Relaxed crystal structures

CoNi4Ga5 (R-3m), relaxed in r2SCAN:
{"group": "R-3m", "cell": {"a": 4.067, "c": 24.968}, "sites": [["Co", "3a", 0, 0, 0], ["Ni", "6c", 0, 0, 0.2004], ["Ni", "6c", 0, 0, 0.3993], ["Ga", "6c", 0, 0, 0.1002], ["Ga", "6c", 0, 0, 0.2999], ["Ga", "3b", 0, 0, 0.5]]}
